Relaxed surfaces of Ge2Br2Te (R-3m)

Miller indices refer to the conventional cell with roughly a = 4.1 Å, c = 29.2 Å. A slab's termination, or an adsorbate's site, needn't be the most stable one. Unless it was free, the lattice is the bulk crystal's, which may come from another functional.

A (0001) slab (4 Br, 4 Ge and 2 Te atoms), relaxed in r2SCAN+rVV10:
10
Lattice="4.0961 0 0 -2.0481 3.5474 0 0 0 30.6034" pbc="T T F"
Br 0 0 7.132
Ge 2.048 1.182 8.689
Te 0 2.365 10.456
Ge 0 0 12.22
Br 2.048 1.182 13.774
Br 0 2.365 16.829
Ge 0 0 18.383
Te 2.048 1.182 20.147
Ge 0 2.365 21.915
Br 0 0 23.471

A (0 1 -1 11) slab (12 Br, 12 Ge and 6 Te atoms), relaxed in r2SCAN+rVV10 with the first 12 atoms held:
30
Lattice="4.0961 0 0 2.0481 16.2155 0 0 0 27.3696" pbc="T T F"
Br 2.048 14.318 11.367
Br 2.048 8.719 11.766
Ge 4.096 16.199 11.912
Te 4.096 1.988 12.626
Ge 2.048 3.993 13.339
Br 4.096 11.473 13.485
Br 4.096 5.874 13.885
Ge 2.048 13.353 14.031
Te 4.096 15.358 14.744
Ge 4.096 1.148 15.457
Br 2.048 8.627 15.603
Br 2.048 3.028 16.003
Br 4.098 3.482 7.085
Ge 2.049 5.824 7.843
Te 4.098 7.656 8.314
Br 2.048 0.84 9.021
Ge 4.099 2.613 9.411
Ge 2.046 9.768 9.485
Br 4.094 11.406 9.856
Te 2.049 4.727 10.402
Ge 4.096 6.646 10.996
Ge 4.096 10.701 16.374
Te 2.047 12.62 16.967
Br 4.098 5.94 17.514
Ge 2.05 7.579 17.885
Ge 4.094 14.734 17.959
Br 4.096 0.291 18.349
Te 4.095 9.69 19.055
Ge 2.047 11.522 19.526
Br 4.094 13.864 20.284

A (01-18) slab (12 Br, 12 Ge and 6 Te atoms), relaxed in r2SCAN+rVV10 with the first 10 atoms held:
30
Lattice="4.0961 0 0 0 13.5368 0 0 0 28.2184" pbc="T T F"
Br 0 13.123 12.205
Ge 2.048 1.529 12.45
Te 0 3.621 12.84
Ge 2.048 5.713 13.231
Br 0 7.656 13.476
Br 2.048 10.644 14.742
Ge 0 12.587 14.987
Te 2.048 1.142 15.378
Ge 0 3.234 15.769
Br 2.048 5.177 16.013
Br 0 4.287 7.152
Ge 2.048 6.684 7.505
Te 0 8.578 7.659
Ge 2.048 10.889 8.367
Br 0 12.568 8.507
Br 2.048 2.028 9.479
Ge 0 3.827 9.605
Te 2.048 6.074 10.222
Ge 0 8.068 10.461
Br 2.048 10.292 10.782
Br 0 8.009 17.436
Ge 2.048 10.232 17.757
Te 0 12.227 17.996
Ge 2.048 0.937 18.613
Br 0 2.735 18.739
Br 2.048 5.732 19.712
Ge 0 7.411 19.851
Te 2.048 9.722 20.559
Ge 0 11.616 20.713
Br 2.048 0.476 21.066

A (01-15) slab (10 Br, 10 Ge and 5 Te atoms), relaxed in r2SCAN+rVV10 with the first 5 atoms held:
25
Lattice="4.0961 0 0 2.0481 11.3453 0 0 0 26.9364" pbc="T T F"
Br 2.048 4.328 13.185
Ge 4.096 2.38 13.381
Te 2.048 0.254 13.468
Ge 2.048 9.472 13.555
Br 4.096 7.524 13.751
Br 2.048 7.931 7.227
Te 2.048 3.853 7.303
Ge 4.096 6.256 7.44
Ge 4.096 1.931 7.597
Br 4.096 11.029 7.851
Br 4.096 6.246 9.947
Ge 2.048 4.063 10.104
Te 4.096 2.044 10.374
Ge 4.096 11.18 10.439
Br 2.048 9.31 10.766
Br 4.096 2.543 16.17
Ge 2.048 0.672 16.497
Te 2.048 9.808 16.562
Ge 4.096 7.789 16.832
Br 2.048 5.607 16.989
Br 2.048 0.823 19.085
Ge 2.048 9.922 19.339
Ge 2.048 5.597 19.496
Te 4.096 7.999 19.633
Br 4.096 3.922 19.709
